Relaxed structures from a DFT study of a vacancy of C next to a vacancy of Si in SiC (F-43m); 3C polytype

They can include metastable forms, forms that only their symmetry keeps from distorting, and reference structures, such as a clean host or a free molecule. Many lattices were held, and may come from another functional. Learned potentials proposed many of the starting structures, and made any amorphous part.

A supercell with the defect (107 C and 107 Si atoms, net moment 2 μB), relaxed in HSE06:
214
Lattice="0 13.0701 0 -13.0701 0 0 0 0 13.0701" pbc="T T T"
Si -10.888 2.178 0
Si -2.176 2.176 0.003
Si -13.067 4.355 0.003
Si -10.891 10.891 -0.001
Si -2.178 10.888 0.001
Si -13.068 13.068 0.002
Si -4.355 13.067 0.003
C -11.979 1.089 1.091
C -7.623 1.092 1.089
C -3.266 1.087 1.095
C -9.801 3.27 1.092
C -5.445 3.268 1.089
C -1.086 3.266 1.095
C -11.977 5.445 1.093
C -7.625 5.448 1.089
C -3.268 5.445 1.089
C -9.803 7.625 1.086
C -5.447 7.625 1.089
C -1.092 7.622 1.089
C -11.982 9.802 1.088
C -7.625 9.803 1.086
C -3.269 9.801 1.092
C -9.802 11.982 1.088
C -5.445 11.977 1.093
C -1.089 11.979 1.091
Si -10.891 0.001 2.179
Si -6.535 0.004 2.178
Si -2.178 -0.001 2.182
Si -8.712 2.179 2.177
Si -4.355 2.18 2.179
Si 0.001 2.178 2.182
Si -10.891 4.356 2.179
Si -6.534 4.357 2.173
Si -2.18 4.356 2.179
Si -8.715 6.536 2.173
Si -4.356 6.534 2.173
Si -0.004 6.535 2.178
Si -10.894 8.713 2.176
Si -6.536 8.716 2.173
Si -2.178 8.711 2.177
Si -8.713 10.894 2.176
Si -4.355 10.891 2.179
Si 0 10.891 2.179
C -9.801 1.092 3.269
C -5.446 1.098 3.275
C -1.09 1.09 3.272
C -11.978 3.27 3.269
C -7.623 3.272 3.271
C -3.27 3.27 3.272
C -9.802 5.45 3.268
C -5.448 5.448 3.267
C -1.097 5.446 3.276
C -11.984 7.624 3.267
C -7.63 7.63 3.262
C -3.272 7.622 3.271
C -9.805 9.805 3.265
C -5.449 9.802 3.268
C -1.091 9.801 3.269
C -11.982 11.982 3.268
C -7.625 11.984 3.267
C -3.269 11.978 3.269
Si -6.543 6.543 4.339
Si -8.713 0.003 4.357
Si -4.355 0.002 4.359
Si -0.001 0.002 4.36
Si -10.893 2.179 4.358
Si -6.539 2.187 4.365
Si -2.18 2.18 4.366
Si -8.719 4.355 4.351
Si -4.358 4.359 4.355
Si -0.001 4.356 4.359
Si -10.897 6.536 4.354
Si -2.187 6.538 4.365
Si -8.718 8.718 4.352
Si -4.354 8.719 4.351
Si -0.003 8.713 4.357
Si -10.894 10.894 4.357
Si -6.536 10.896 4.354
Si -2.178 10.893 4.358
C -11.981 1.092 5.447
C -7.621 1.094 5.449
C -3.275 1.089 5.444
C -9.799 3.272 5.448
C -1.088 3.275 5.443
C -11.98 5.447 5.445
C -7.629 5.465 5.44
C -9.808 7.63 5.44
C -5.465 7.629 5.441
C -1.094 7.621 5.449
C -11.984 9.803 5.445
C -7.63 9.808 5.44
C -3.272 9.799 5.448
C -9.803 11.984 5.445
C -5.447 11.98 5.445
C -1.092 11.981 5.448
C -5.439 3.296 5.47
C -3.296 5.439 5.471
Si -10.892 0.004 6.535
Si -6.531 0.001 6.539
Si -2.178 0.007 6.54
Si -8.705 2.187 6.531
Si -0.007 2.179 6.54
Si -10.897 4.356 6.536
Si -6.562 4.375 6.507
Si -8.732 6.543 6.527
Si -0.002 6.531 6.539
Si -4.374 6.562 6.509
Si -10.897 8.716 6.534
Si -6.543 8.731 6.527
Si -2.187 8.705 6.532
Si -8.716 10.896 6.534
Si -4.356 10.897 6.536
Si -0.004 10.892 6.535
Si -4.351 2.191 6.567
Si -2.19 4.35 6.567
C -9.794 1.098 7.624
C -5.446 1.086 7.623
C -1.08 1.081 7.631
C -3.185 3.186 7.565
C -11.981 3.268 7.625
C -7.599 3.296 7.63
C -9.803 5.448 7.622
C -1.086 5.446 7.624
C -11.98 7.625 7.622
C -7.629 7.63 7.605
C -3.296 7.599 7.631
C -9.802 9.802 7.62
C -5.448 9.803 7.622
C -1.097 9.794 7.624
C -11.977 11.977 7.624
C -7.625 11.98 7.622
C -3.268 11.981 7.625
Si -8.711 0.001 8.714
Si -4.352 0.005 8.718
Si -10.891 2.18 8.714
Si -6.506 2.188 8.718
Si -2.185 2.186 8.726
Si -8.715 4.359 8.711
Si -0.005 4.352 8.718
Si -10.897 6.534 8.714
Si -2.19 6.503 8.72
Si -6.561 6.562 8.693
Si -8.719 8.719 8.715
Si -4.358 8.715 8.711
Si -0.001 8.711 8.714
Si -10.891 10.891 8.714
Si -6.534 10.896 8.713
Si -2.18 10.891 8.714
Si -13.067 13.067 8.715
C -11.974 1.086 9.804
C -7.627 1.087 9.795
C -3.259 1.08 9.81
C -9.797 3.27 9.8
C -1.08 3.26 9.81
C -11.981 5.445 9.802
C -7.599 5.44 9.773
C -9.799 7.622 9.798
C -5.439 7.6 9.774
C -1.088 7.626 9.795
C -11.978 9.801 9.8
C -7.622 9.799 9.798
C -3.27 9.798 9.8
C -9.801 11.978 9.8
C -5.445 11.981 9.802
C -1.086 11.975 9.804
C -5.512 3.179 9.891
C -3.186 5.504 9.883
Si -10.888 -0.001 10.892
Si -6.53 0.007 10.891
Si -13.067 2.176 10.894
Si -8.704 2.18 10.89
Si -4.342 2.184 10.886
Si -2.186 4.344 10.884
Si -10.891 4.356 10.89
Si -6.506 4.351 10.882
Si -8.705 6.539 10.883
Si -4.351 6.503 10.879
Si -0.007 6.53 10.891
Si -10.893 8.712 10.891
Si -6.538 8.705 10.883
Si -2.18 8.704 10.89
Si -8.712 10.893 10.891
Si -4.355 10.891 10.89
Si 0.001 10.888 10.892
Si -2.176 13.067 10.894
C -9.798 1.09 11.98
C -5.438 1.08 11.99
C -1.085 1.085 11.985
C -11.974 3.266 11.984
C -7.627 3.275 11.983
C -3.259 3.26 11.99
C -9.794 5.446 11.972
C -5.447 5.447 11.984
C -1.08 5.438 11.989
C -11.981 7.622 11.978
C -7.621 7.621 11.975
C -3.275 7.626 11.981
C -9.801 9.801 11.978
C -5.445 9.795 11.972
C -1.09 9.798 11.98
C -11.978 11.979 11.981
C -7.623 11.981 11.978
C -3.266 11.975 11.983
Si -8.71 0.002 13.068
Si -6.53 2.179 13.063
Si -8.711 4.356 13.069
Si -4.352 4.352 13.065
Si -10.892 6.535 13.066
Si -6.531 6.531 13.068
Si -2.178 6.53 13.062
Si -8.713 8.713 13.067
Si -4.355 8.711 13.068
Si -0.001 8.71 13.068
Si -6.535 10.892 13.066

A supercell with the defect (107 C and 107 Si atoms), relaxed in HSE06:
214
Lattice="0 13.0701 0 -13.0701 0 0 0 0 13.0701" pbc="T T T"
Si -8.711 0 0
Si -10.889 2.178 0.002
Si -2.174 2.178 0.002
Si -13.066 4.356 0.002
Si -8.715 4.357 0.004
Si -10.891 10.891 -0.001
Si -2.177 10.888 0
Si -13.068 13.068 0.002
Si -4.353 13.064 0.006
C -11.979 1.088 1.092
C -7.623 1.09 1.091
C -3.265 1.087 1.094
C -9.802 3.269 1.093
C -5.444 3.268 1.089
C -1.086 3.267 1.095
C -11.976 5.447 1.093
C -7.624 5.448 1.089
C -3.268 5.445 1.088
C -9.802 7.625 1.086
C -5.447 7.625 1.089
C -1.092 7.622 1.088
C -11.982 9.802 1.088
C -7.624 9.802 1.087
C -3.269 9.8 1.091
C -9.802 11.981 1.089
C -5.445 11.976 1.094
C -1.089 11.979 1.091
Si -10.891 0.001 2.179
Si -6.534 0.004 2.181
Si -2.177 0 2.182
Si -8.712 2.179 2.179
Si -4.354 2.181 2.179
Si 0.001 2.178 2.182
Si -10.892 4.356 2.18
Si -6.533 4.358 2.174
Si -2.179 4.357 2.179
Si -8.714 6.536 2.174
Si -4.355 6.534 2.173
Si -0.004 6.535 2.178
Si -10.894 8.714 2.176
Si -6.534 8.715 2.174
Si -2.178 8.712 2.177
Si -8.713 10.894 2.177
Si -4.354 10.89 2.18
Si 0 10.892 2.179
C -9.801 1.091 3.269
C -5.445 1.098 3.276
C -1.09 1.091 3.272
C -11.978 3.27 3.269
C -7.622 3.272 3.271
C -3.269 3.271 3.272
C -9.801 5.45 3.268
C -5.447 5.449 3.267
C -1.096 5.447 3.275
C -11.984 7.625 3.267
C -7.628 7.629 3.263
C -3.271 7.622 3.271
C -9.804 9.805 3.265
C -5.448 9.801 3.27
C -1.091 9.801 3.269
C -11.982 11.982 3.268
C -7.624 11.983 3.268
C -3.269 11.98 3.27
Si -6.541 6.542 4.339
Si -8.713 0.003 4.357
Si -4.353 0.005 4.362
Si -0.001 0.002 4.359
Si -10.893 2.179 4.357
Si -6.536 2.188 4.366
Si -2.179 2.183 4.368
Si -8.718 4.355 4.351
Si -4.356 4.36 4.356
Si -0.001 4.356 4.359
Si -10.896 6.536 4.354
Si -2.184 6.537 4.365
Si -8.717 8.718 4.352
Si -4.353 8.718 4.353
Si -0.003 8.713 4.357
Si -10.894 10.894 4.356
Si -6.534 10.896 4.355
Si -2.178 10.893 4.358
C -11.981 1.092 5.447
C -7.62 1.095 5.449
C -3.276 1.093 5.447
C -9.799 3.272 5.447
C -1.085 3.277 5.443
C -11.979 5.448 5.444
C -7.63 5.465 5.441
C -9.808 7.63 5.44
C -5.462 7.625 5.446
C -1.093 7.621 5.449
C -11.984 9.804 5.445
C -7.628 9.807 5.44
C -3.271 9.799 5.448
C -9.802 11.984 5.445
C -5.447 11.981 5.445
C -1.092 11.982 5.448
C -5.439 3.299 5.472
C -3.292 5.438 5.471
Si -10.892 0.004 6.535
Si -6.529 0.002 6.537
Si -2.178 0.011 6.541
Si -8.707 2.185 6.529
Si -0.007 2.181 6.539
Si -10.897 4.357 6.535
Si -6.562 4.377 6.509
Si -8.732 6.544 6.527
Si -0.001 6.53 6.54
Si -4.363 6.561 6.51
Si -10.896 8.716 6.534
Si -6.541 8.731 6.528
Si -2.184 8.706 6.533
Si -8.714 10.896 6.534
Si -4.355 10.897 6.536
Si -0.004 10.892 6.535
Si -4.342 2.206 6.576
Si -2.191 4.346 6.574
C -9.794 1.097 7.623
C -5.445 1.088 7.623
C -1.079 1.082 7.632
C -3.196 3.21 7.583
C -11.979 3.268 7.624
C -7.602 3.295 7.63
C -9.802 5.448 7.622
C -1.082 5.447 7.623
C -11.979 7.626 7.622
C -7.63 7.629 7.605
C -3.291 7.6 7.632
C -9.801 9.802 7.62
C -5.447 9.803 7.622
C -1.096 9.796 7.624
C -11.977 11.977 7.623
C -7.624 11.981 7.622
C -3.268 11.983 7.625
Si -4.352 0.007 8.717
Si -10.892 2.179 8.713
Si -6.527 2.169 8.708
Si -2.186 2.198 8.719
Si -8.718 4.358 8.712
Si -0.004 4.354 8.716
Si -10.897 6.535 8.713
Si -2.19 6.498 8.724
Si -6.56 6.56 8.688
Si -8.718 8.719 8.715
Si -4.356 8.715 8.71
Si -0.001 8.711 8.714
Si -10.892 10.89 8.714
Si -6.533 10.896 8.713
Si -2.179 10.892 8.713
Si -13.066 13.068 8.714
Si -8.715 13.066 8.713
C -11.974 1.085 9.805
C -7.633 1.081 9.799
C -3.258 1.083 9.808
C -9.798 3.269 9.801
C -1.075 3.26 9.81
C -11.979 5.445 9.802
C -7.601 5.44 9.774
C -9.799 7.623 9.798
C -5.439 7.598 9.771
C -1.085 7.627 9.793
C -11.978 9.802 9.8
C -7.622 9.799 9.798
C -3.269 9.798 9.799
C -9.802 11.977 9.801
C -5.444 11.981 9.802
C -1.086 11.975 9.804
C -5.561 3.139 9.93
C -3.193 5.489 9.862
Si -6.531 0.002 10.892
Si -13.066 2.178 10.893
Si -8.71 2.178 10.892
Si -4.333 2.169 10.901
Si -10.892 4.357 10.891
Si -6.528 4.362 10.9
Si -2.185 4.351 10.873
Si -8.707 6.541 10.884
Si -4.343 6.495 10.864
Si -0.007 6.531 10.89
Si -10.893 8.713 10.891
Si -6.536 8.704 10.881
Si -2.178 8.703 10.887
Si -8.712 10.891 10.891
Si -4.354 10.891 10.889
Si 0.001 10.888 10.892
Si -10.889 13.068 10.892
Si -2.174 13.068 10.892
C -9.8 1.088 11.982
C -5.442 1.077 11.993
C -1.084 1.085 11.985
C -11.974 3.266 11.985
C -7.633 3.271 11.989
C -3.258 3.262 11.987
C -9.794 5.447 11.973
C -5.445 5.447 11.981
C -1.079 5.438 11.988
C -11.981 7.623 11.979
C -7.62 7.621 11.975
C -3.275 7.623 11.977
C -9.801 9.801 11.979
C -5.445 9.794 11.972
C -1.09 9.798 11.98
C -11.979 11.978 11.982
C -7.623 11.979 11.98
C -3.265 11.976 11.983
Si -6.531 2.178 13.068
Si -4.352 4.353 13.063
Si -10.892 6.536 13.066
Si -6.529 6.533 13.068
Si -2.178 6.53 13.059
Si -8.712 8.713 13.067
Si -4.353 8.709 13.065
Si -0.001 8.711 13.068
Si -6.534 10.889 13.066
